Relaxed structures: I4/mcm TlInSe2(100) on P63/mmc InSe(0001)

1 cell of TlInSe2(100) on 4 of InSe(0001), with [001] along [1-100]; the film is strained by +1.6% and −0.2% in the plane and −0.3% along its normal. The learned potential PET-MAD placed the film on the substrate, for up to three pairs of terminations. DFT then relaxed up to 6 Å on each side of the interface, with the rest of the substrate held and the rest of the film rigid, and the same atoms of each slab alone.

The interface (36 In, 48 Se and 12 Tl atoms), relaxed in r2SCAN+rVV10:
96
Lattice="0 6.9726 0 -8.0513 0 0 0 0 61.44" pbc="T T F"
Se -8.045 2.33 6.812
Se -4.019 2.33 6.812
Se -6.032 5.816 6.812
Se -2.006 5.816 6.812
In -6.033 1.17 8.082
In -2.007 1.17 8.082
In -8.045 4.656 8.082
In -4.02 4.656 8.082
In -6.038 1.162 10.88
In -2.013 1.162 10.88
In -4.026 4.648 10.88
In 0 4.648 10.88
Se -4.026 2.324 12.147
Se 0 2.324 12.147
Se -6.038 5.81 12.147
Se -2.013 5.81 12.147
Se -6.038 1.162 15.276
Se -2.013 1.162 15.276
Se -4.026 4.648 15.276
Se 0 4.648 15.276
In -4.026 2.324 16.544
In 0 2.324 16.544
In -6.038 5.81 16.544
In -2.013 5.81 16.544
In -4.026 2.324 19.335
In 0 2.324 19.335
In -6.038 5.81 19.335
In -2.013 5.81 19.335
Se -6.038 1.162 20.603
Se -2.013 1.162 20.603
Se -4.026 4.648 20.603
Se 0 4.648 20.603
Se -4.026 2.324 23.732
Se 0 2.324 23.732
Se -6.038 5.81 23.732
Se -2.013 5.81 23.732
In -6.037 1.159 24.997
In -2.013 1.166 25.001
In -0.001 4.646 24.997
In -4.026 4.653 25.001
In -6.021 1.136 27.787
In -2.018 1.16 27.798
In -4.027 4.646 27.797
In -0.025 4.623 27.786
Se -8.026 2.29 29.058
Se -4.029 2.333 29.063
Se -6.07 5.775 29.06
Se -2.017 5.819 29.063
Se -4.428 0.153 31.869
Se -1.63 3.642 31.871
In -3.077 1.922 33.18
Tl -7.237 2.077 33.22
In -2.988 5.405 33.185
Tl -6.872 5.563 33.209
Se -1.593 0.201 34.563
Se -4.473 3.683 34.566
Se -5.673 0.14 35.797
Se -0.386 3.604 35.795
In -7.054 1.876 37.209
Tl -3.028 1.882 37.182
In -7.057 5.361 37.172
Tl -3.032 5.369 37.2
Se -0.385 0.116 38.586
Se -5.672 3.637 38.587
Se -4.412 0.114 39.817
Se -1.649 3.635 39.817
Tl -7.058 1.882 41.223
In -3.031 1.875 41.194
Tl -7.054 5.368 41.205
In -3.029 5.362 41.232
Se -1.647 0.151 42.609
Se -4.41 3.603 42.608
Se -5.675 0.149 43.84
Se -0.386 3.601 43.84
Tl -3.028 1.882 45.227
In -7.057 5.361 45.217
Tl -3.032 5.369 45.246
In -7.054 1.876 45.255
Se -0.385 0.116 46.631
Se -5.672 3.637 46.632
Se -4.412 0.114 47.862
Se -1.649 3.635 47.862
In -3.031 1.875 49.24
Tl -7.054 5.368 49.25
Tl -7.058 1.882 49.269
In -3.029 5.362 49.278
Se -1.637 0.144 50.636
Se -4.419 3.608 50.637
Se -5.664 0.135 51.924
Se -0.423 3.617 51.914
Tl -3.046 1.893 53.141
Tl -3.032 5.38 53.144
In -7.072 1.88 53.347
In -7.069 5.36 53.338
Se -0.446 0.129 54.627
Se -5.634 3.624 54.625

The strained slab of I4/mcm TlInSe2(100) alone (12 In, 24 Se and 12 Tl atoms), relaxed in r2SCAN+rVV10:
48
Lattice="0 6.9726 0 -8.0513 0 0 0 0 35.84" pbc="T T F"
Se -4.454 0.128 6.53
Se -1.618 3.618 6.533
In -3.04 1.875 7.824
In -3.033 5.362 7.829
Tl -7.071 1.894 8
Tl -7.045 5.38 7.992
Se -1.622 0.136 9.256
Se -4.449 3.62 9.258
Se -5.676 0.141 10.491
Se -0.387 3.607 10.493
In -7.054 1.876 11.909
Tl -3.028 1.882 11.881
In -7.057 5.361 11.871
Tl -3.032 5.369 11.9
Se -0.385 0.116 13.285
Se -5.672 3.637 13.286
Se -4.412 0.114 14.516
Se -1.649 3.635 14.516
Tl -7.058 1.882 15.922
In -3.031 1.875 15.894
Tl -7.054 5.368 15.904
In -3.029 5.362 15.931
Se -1.647 0.151 17.309
Se -4.41 3.603 17.308
Se -5.675 0.149 18.539
Se -0.386 3.601 18.539
Tl -3.028 1.882 19.926
In -7.057 5.361 19.916
Tl -3.032 5.369 19.945
In -7.054 1.876 19.954
Se -0.385 0.116 21.33
Se -5.672 3.637 21.331
Se -4.412 0.114 22.561
Se -1.649 3.635 22.561
In -3.031 1.875 23.939
Tl -7.054 5.368 23.949
Tl -7.058 1.882 23.968
In -3.029 5.362 23.977
Se -1.637 0.144 25.335
Se -4.419 3.608 25.336
Se -5.664 0.135 26.623
Se -0.423 3.617 26.613
Tl -3.046 1.893 27.84
Tl -3.032 5.38 27.843
In -7.072 1.88 28.046
In -7.069 5.36 28.038
Se -0.446 0.129 29.327
Se -5.634 3.624 29.324
